Relaxed surfaces of Ni12CuGe3 (P4/mmm)

Miller indices refer to the conventional cell with roughly a = 3.6 Å, c = 14.2 Å. A slab's termination, or an adsorbate's site, needn't be the most stable one. Unless it was free, the lattice is the bulk crystal's, which may come from another functional.

A (114) slab (6 Cu, 18 Ge and 72 Ni atoms, net moment 24.8 μB), relaxed in r2SCAN:
96
Lattice="4.9924 0 0 0 17.2601 0 0 0 24.3844" pbc="T T F"
Ge 0 1.447 7.001
Ge 2.496 5.748 7.02
Ge 0 10.069 7.041
Ni 2.496 1.433 7.143
Ni 1.246 3.594 7.149
Ni 3.746 3.594 7.149
Ni 0 5.75 7.147
Ni 2.496 10.063 7.133
Cu 2.496 14.371 7.07
Ni 1.244 16.536 7.135
Ni 3.749 16.536 7.135
Ni 1.25 7.909 7.169
Ni 3.742 7.909 7.169
Ni 1.251 12.212 7.166
Ni 3.741 12.212 7.166
Ni 0 14.378 7.168
Ni 0 0.006 9.129
Ni 1.249 2.143 9.136
Ni 3.743 2.143 9.136
Ge 0 4.31 9.147
Ni 2.496 4.311 9.146
Ni 1.253 6.467 9.15
Ni 3.74 6.467 9.15
Ni 0 8.617 9.15
Ni 1.235 10.783 9.145
Ni 3.758 10.783 9.145
Ni 2.496 12.94 9.134
Ni 1.254 15.072 9.119
Ni 3.738 15.072 9.119
Ge 2.496 17.22 9.124
Ge 2.496 8.667 9.176
Cu 0 12.923 9.16
Ge 0 15.753 11.141
Ni 1.246 0.69 11.164
Ni 3.746 0.69 11.164
Ni 0 2.861 11.169
Ge 2.496 2.857 11.184
Ni 1.246 5.026 11.185
Ni 3.747 5.026 11.185
Ge 0 7.216 11.211
Ni 2.496 7.175 11.169
Ni 1.25 9.349 11.188
Ni 3.743 9.349 11.188
Ni 0 11.482 11.176
Cu 2.496 11.491 11.166
Ni 1.251 13.633 11.161
Ni 3.741 13.633 11.161
Ni 2.496 15.81 11.161
Ge 0 1.407 13.201
Ni 2.496 1.403 13.216
Ni 1.25 3.574 13.22
Ni 3.743 3.574 13.22
Ni 0 5.714 13.224
Ge 2.496 5.771 13.243
Ni 1.245 7.891 13.224
Ni 3.747 7.891 13.224
Cu 0 10.033 13.219
Ni 2.496 10.042 13.208
Ni 1.246 12.175 13.197
Ni 3.746 12.175 13.197
Ni 0 14.349 13.215
Ge 2.496 14.308 13.173
Ni 1.25 16.499 13.2
Ni 3.742 16.499 13.2
Ni 1.247 2.121 15.249
Ni 3.745 2.121 15.249
Cu 2.496 8.601 15.224
Ni 1.261 10.741 15.24
Ni 3.731 10.741 15.24
Ge 0 12.858 15.209
Ni 2.496 12.907 15.235
Ni 1.244 15.057 15.235
Ni 3.749 15.057 15.235
Ni 0 17.213 15.238
Ge 2.496 17.214 15.238
Ge 0 4.305 15.261
Ni 2.496 4.258 15.255
Ni 1.242 6.452 15.266
Ni 3.75 6.452 15.266
Ni 0 8.584 15.251
Ni 1.25 0.67 17.236
Ni 3.742 0.67 17.236
Ni 0 2.831 17.241
Ni 1.252 4.988 17.25
Ni 3.74 4.988 17.25
Ni 2.496 7.146 17.216
Ni 1.245 9.312 17.218
Ni 3.747 9.312 17.218
Ni 1.246 13.615 17.215
Ni 3.746 13.615 17.215
Ni 2.496 15.774 17.238
Cu 0 7.154 17.314
Ni 0 11.461 17.251
Ge 2.496 11.455 17.343
Ge 2.496 2.817 17.383
Ge 0 15.776 17.364

A (113) slab (5 Cu, 15 Ge and 60 Ni atoms, net moment 21 μB), relaxed in r2SCAN with the first 32 atoms held:
80
Lattice="4.9924 0 0 2.4962 15.9466 0 0 0 24.8741" pbc="T T F"
Ni 1.248 0.548 10.361
Ni 3.744 0.548 10.361
Ge 4.992 14.317 10.616
Ni 2.496 14.37 10.644
Ni 3.744 12.207 10.907
Ni 6.24 12.207 10.907
Cu 2.496 10.086 11.193
Ni 4.992 10.086 11.193
Ni 1.248 7.964 11.478
Ni 3.744 7.964 11.478
Ni 2.496 5.801 11.741
Ge 4.992 5.855 11.769
Ni 1.248 3.676 12.024
Ni 3.744 3.676 12.024
Ge 2.496 1.526 12.294
Ni 4.992 1.526 12.294
Ni 3.744 15.323 12.565
Ni 6.24 15.323 12.565
Ge 2.496 13.144 12.82
Ni 4.992 13.198 12.848
Ni 3.744 11.035 13.111
Ni 6.24 11.035 13.111
Ni 2.496 8.913 13.396
Cu 4.992 8.913 13.396
Ni 1.248 6.792 13.681
Ni 3.744 6.792 13.681
Ni 4.992 4.629 13.945
Ge 2.496 4.682 13.973
Ni 1.248 2.504 14.228
Ni 3.744 2.504 14.228
Ni 2.496 0.354 14.498
Ge 4.992 0.354 14.498
Ni 3.753 10.161 7.219
Ni 6.232 10.161 7.219
Ge 4.992 8.052 7.274
Ni 2.496 8.107 7.385
Ni 1.255 5.988 7.683
Ni 3.737 5.988 7.683
Ge 2.496 3.839 7.801
Ni 4.992 3.859 7.939
Ni 1.244 1.735 8.204
Ni 3.748 1.735 8.204
Ge 2.496 15.55 8.319
Ni 4.992 15.556 8.472
Ni 3.724 13.439 8.727
Ni 6.26 13.439 8.727
Cu 4.992 11.342 8.946
Ni 2.496 11.295 8.974
Ni 3.763 9.14 9.298
Ni 6.222 9.14 9.298
Ni 4.992 6.976 9.547
Ge 2.496 7.019 9.583
Ni 1.252 4.837 9.83
Ni 3.741 4.837 9.83
Ni 2.496 2.7 10.092
Ge 4.992 2.699 10.101
Ni 3.749 14.162 14.764
Ni 6.236 14.162 14.764
Ni 2.496 12.032 15.038
Ge 4.992 11.984 15.016
Ni 3.73 9.886 15.302
Ni 6.255 9.886 15.302
Cu 2.496 7.732 15.55
Ni 4.992 7.737 15.569
Ni 1.232 5.556 15.93
Ni 3.76 5.556 15.93
Ni 2.496 3.439 16.132
Ge 4.992 3.447 16.262
Ni 1.245 1.312 16.387
Ni 3.747 1.312 16.387
Ni 2.496 15.133 16.66
Ge 4.992 15.149 16.795
Ni 3.746 12.998 16.912
Ni 6.239 12.998 16.912
Ni 4.992 10.873 17.206
Ge 2.496 10.888 17.305
Ni 3.74 8.759 17.435
Ni 6.245 8.759 17.435
Ni 2.496 6.67 17.674
Cu 4.992 6.678 17.733

A (112) slab (5 Cu, 15 Ge and 60 Ni atoms, net moment 20.9 μB), relaxed in r2SCAN with the first 32 atoms held:
80
Lattice="4.9924 0 0 0 14.9379 0 0 0 26.4863" pbc="T T F"
Ge 0 4.132 11.18
Ni 2.496 4.132 11.18
Ni 0 11.601 11.18
Cu 2.496 11.601 11.18
Ni 1.248 2.045 11.765
Ni 3.744 2.045 11.765
Ni 1.248 9.544 11.775
Ni 3.744 9.544 11.775
Ge 2.496 14.866 12.338
Ni 2.496 7.444 12.355
Ge 0 7.501 12.375
Ni 0 14.923 12.358
Ni 1.248 5.384 12.949
Ni 3.744 5.384 12.949
Ni 1.248 12.823 12.938
Ni 3.744 12.823 12.938
Ni 0 3.298 13.533
Ge 2.496 3.298 13.533
Cu 0 10.767 13.533
Ni 2.496 10.767 13.533
Ni 1.248 1.211 14.117
Ni 3.744 1.211 14.117
Ni 1.248 8.71 14.128
Ni 3.744 8.71 14.128
Ni 0 6.61 14.708
Ge 2.496 6.667 14.728
Ge 0 14.032 14.691
Ni 2.496 14.089 14.711
Ni 1.248 4.55 15.301
Ni 3.744 4.55 15.301
Ni 1.248 11.989 15.291
Ni 3.744 11.989 15.291
Ni 1.239 11.061 7.234
Ni 3.753 11.061 7.234
Ge 0 8.997 7.595
Ni 2.496 9.065 7.695
Ni 1.255 7.033 8.304
Ni 3.737 7.033 8.304
Ni 1.259 14.438 8.372
Ni 3.733 14.438 8.372
Ge 2.496 4.957 8.733
Cu 0 12.426 8.807
Ni 2.496 12.413 8.833
Ni 0 4.981 8.868
Ni 1.257 2.943 9.433
Ni 3.736 2.943 9.433
Ni 1.236 10.353 9.449
Ni 3.756 10.353 9.449
Ge 0 0.905 9.864
Ni 2.496 0.862 9.958
Ni 0 8.269 10.016
Ge 2.496 8.31 10.042
Ni 1.252 6.204 10.607
Ni 3.741 6.204 10.607
Ni 1.239 13.673 10.595
Ni 3.754 13.673 10.595
Ge 0 2.462 15.87
Ni 2.496 2.468 15.879
Ni 0 9.922 15.885
Cu 2.496 9.924 15.872
Ni 1.257 0.395 16.456
Ni 3.735 0.395 16.456
Ni 1.235 7.822 16.533
Ni 3.757 7.822 16.533
Ni 2.496 5.756 17.048
Ge 2.496 13.189 17.018
Ni 0 13.275 17.006
Ge 0 5.788 17.171
Ni 1.241 3.694 17.607
Ni 3.751 3.694 17.607
Ni 1.231 11.152 17.674
Ni 3.761 11.152 17.674
Ni 2.496 9.13 18.133
Ni 0 1.632 18.19
Cu 0 9.107 18.202
Ge 2.496 1.693 18.322
Ni 1.261 14.521 18.738
Ni 3.732 14.521 18.738
Ge 0 12.505 19.314
Ni 2.496 12.472 19.313

A (001) slab (1 Cu, 3 Ge and 12 Ni atoms, net moment 3.4 μB), relaxed in r2SCAN with the first 8 atoms held:
16
Lattice="3.5301 0 0 0 3.5301 0 0 0 26.4756" pbc="T T F"
Ni 0 0 10.595
Cu 1.765 1.765 10.595
Ni 1.765 0 12.334
Ni 0 1.765 12.334
Ni 0 0 14.12
Ge 1.765 1.765 14.059
Ni 1.765 0 15.863
Ni 0 1.765 15.863
Ni 0 0 7.088
Ge 1.765 1.765 7.195
Ni 1.765 0 8.862
Ni 0 1.765 8.862
Ni 0 0 17.617
Ge 1.765 1.765 17.64
Ni 1.765 0 19.3
Ni 0 1.765 19.3
